Relaxed structures: Hg0.0625Zn0.6875Cd0.25Se/Al0.9375Ga0.0625As on Al0.9375Ga0.0625As(110)

Each layer is strained to the substrate's lattice, and an alloy is one quasirandom cell.

Bulk Hg0.0625Zn0.6875Cd0.25Se, strained in its (110) plane (4 Cd, 1 Hg, 16 Se and 11 Zn atoms), relaxed in r2SCAN+rVV10:
32
Lattice="8.0115 0 0 0 11.33 0 0 0 8.3662" pbc="T T T"
Zn 4.046 0.021 1.079
Zn 7.971 0.032 1.066
Se 6.025 4.216 1.071
Zn 4.045 5.672 1.1
Zn 7.978 5.673 1.085
Se 6.01 9.921 1.058
Se 1.995 4.341 1.169
Se 2.002 10.053 1.168
Se 4.016 1.488 3.006
Se 4.016 7.185 3.023
Se 7.998 7.158 3.005
Se 7.99 1.379 3.121
Zn 1.97 2.804 3.072
Zn 6.035 2.829 3.096
Zn 1.985 8.542 3.07
Zn 6.024 8.559 3.087
Se 2.002 4.124 5.102
Se 1.91 9.905 5.088
Zn 7.962 0.003 5.185
Cd 4.057 0.056 5.19
Se 6.006 3.987 5.246
Cd 4.054 5.717 5.187
Cd 7.959 5.713 5.178
Se 6.101 9.757 5.234
Se 7.915 1.26 7.316
Se 4.093 1.371 7.444
Zn 6.036 2.808 7.402
Cd 1.961 2.863 7.38
Se 4.127 7.037 7.443
Se 7.906 7.018 7.437
Zn 6.031 8.545 7.389
Hg 2.004 8.584 7.361

A superlattice of the two layers (30 Al, 32 As, 8 Cd, 2 Ga, 2 Hg, 32 Se and 22 Zn atoms), relaxed in r2SCAN:
128
Lattice="8.0115 0 0 0 11.33 0 0 0 32.7569" pbc="T T T"
Zn 4.018 0.015 0.907
Zn 7.994 5.682 0.922
Zn 7.989 0.023 0.97
Se 1.988 4.215 1.046
Zn 4 5.691 0.962
Se 1.997 9.901 1.014
Se 6.004 9.889 1.037
Se 6.004 4.213 1.076
Se 4.009 1.363 2.944
Zn 1.972 2.692 2.998
Se 7.997 7.045 2.956
Se 4.01 7.086 2.987
Zn 1.979 8.437 2.993
Zn 6.024 8.461 3.041
Se 7.996 1.265 3.098
Zn 6.03 2.705 3.051
Se 2.004 4.023 5.022
Se 1.912 9.807 5.009
Cd 4.058 5.613 5.147
Cd 7.956 5.608 5.136
Cd 4.063 11.284 5.147
Se 6.005 3.875 5.198
Se 6.104 9.649 5.197
Zn 7.963 11.228 5.158
Se 7.921 1.153 7.289
Cd 1.964 2.767 7.31
Hg 2.008 8.496 7.29
Se 4.09 1.263 7.408
Zn 6.037 2.693 7.357
Se 4.125 6.933 7.402
Se 7.915 6.913 7.398
Zn 6.034 8.432 7.355
Se 6.027 4.109 9.391
Zn 4.045 5.565 9.423
Zn 7.981 5.57 9.416
Se 6.011 9.816 9.388
Zn 4.042 11.245 9.417
Zn 7.977 11.254 9.41
Se 1.997 4.229 9.483
Se 2.003 9.935 9.491
Se 4.017 1.377 11.352
Zn 1.974 2.701 11.399
Zn 6.035 2.723 11.418
Se 7.997 7.041 11.351
Se 4.019 7.07 11.357
Zn 1.985 8.424 11.4
Zn 6.024 8.452 11.416
Se 7.994 1.276 11.457
Se 2.004 3.999 13.439
Se 1.914 9.766 13.432
Cd 4.048 5.601 13.526
Cd 7.971 5.599 13.538
Zn 7.979 11.201 13.503
Cd 4.049 11.259 13.536
Se 6.009 3.884 13.567
Se 6.105 9.652 13.561
Se 7.922 1.198 15.633
Se 4.1 7.011 15.749
Se 4.092 1.31 15.789
Zn 6.042 2.812 15.788
Cd 1.957 2.866 15.797
Se 7.941 6.988 15.774
Zn 6.034 8.533 15.786
Hg 2.006 8.712 15.875
As 6.023 4.269 17.729
Al 4.07 0.06 17.847
Al 7.957 0.055 17.787
As 2.007 4.4 17.844
Al 4.052 5.703 17.789
Al 7.983 5.706 17.819
As 6.012 9.941 17.755
As 2.008 10.125 17.95
As 4.021 1.534 19.792
As 8.004 1.529 19.75
Al 2.006 2.939 19.788
Al 6.014 2.949 19.783
As 4.022 7.169 19.759
As 8.003 7.178 19.776
Al 2.007 8.568 19.822
Al 6.011 8.594 19.789
Al 0.004 0.098 21.761
Al 4.005 0.097 21.785
As 2.003 4.341 21.8
As 6.011 4.354 21.79
Al 0.003 5.761 21.78
Al 4.005 5.76 21.773
As 2.005 10.006 21.806
As 6.009 10.018 21.782
As 0 1.51 23.772
As 4.005 1.514 23.782
Al 2.002 2.928 23.797
Al 6.01 2.928 23.786
As 0.005 7.177 23.78
As 4.001 7.175 23.776
Al 2.002 8.597 23.805
Ga 6.009 8.592 23.784
Al 4.005 0.094 25.777
Al 8.009 0.095 25.778
As 2.001 4.344 25.796
As 6.008 4.341 25.793
Al 4.007 5.759 25.779
Al 8.008 5.759 25.778
As 2.002 10.013 25.8
As 6.007 10.01 25.79
As 4.006 1.509 27.774
As 8.006 1.505 27.786
Al 1.999 2.921 27.795
Al 6.007 2.925 27.799
As 4.003 7.175 27.778
As 8.009 7.176 27.773
Al 2 8.592 27.796
Al 6.006 8.589 27.79
Al 4.001 0.103 29.78
Al 8.008 0.102 29.803
As 1.998 4.341 29.799
As 6.006 4.343 29.808
Al 4.002 5.757 29.777
Al 8.008 5.759 29.768
As 2 10.014 29.798
As 6.004 10.014 29.794
Ga 6.002 8.498 31.721
As 4.001 1.497 31.774
As 8.005 1.49 31.814
Al 1.996 2.875 31.762
Al 6.004 2.876 31.774
As 0.008 7.14 31.772
As 3.988 7.133 31.789
Al 2 8.544 31.751
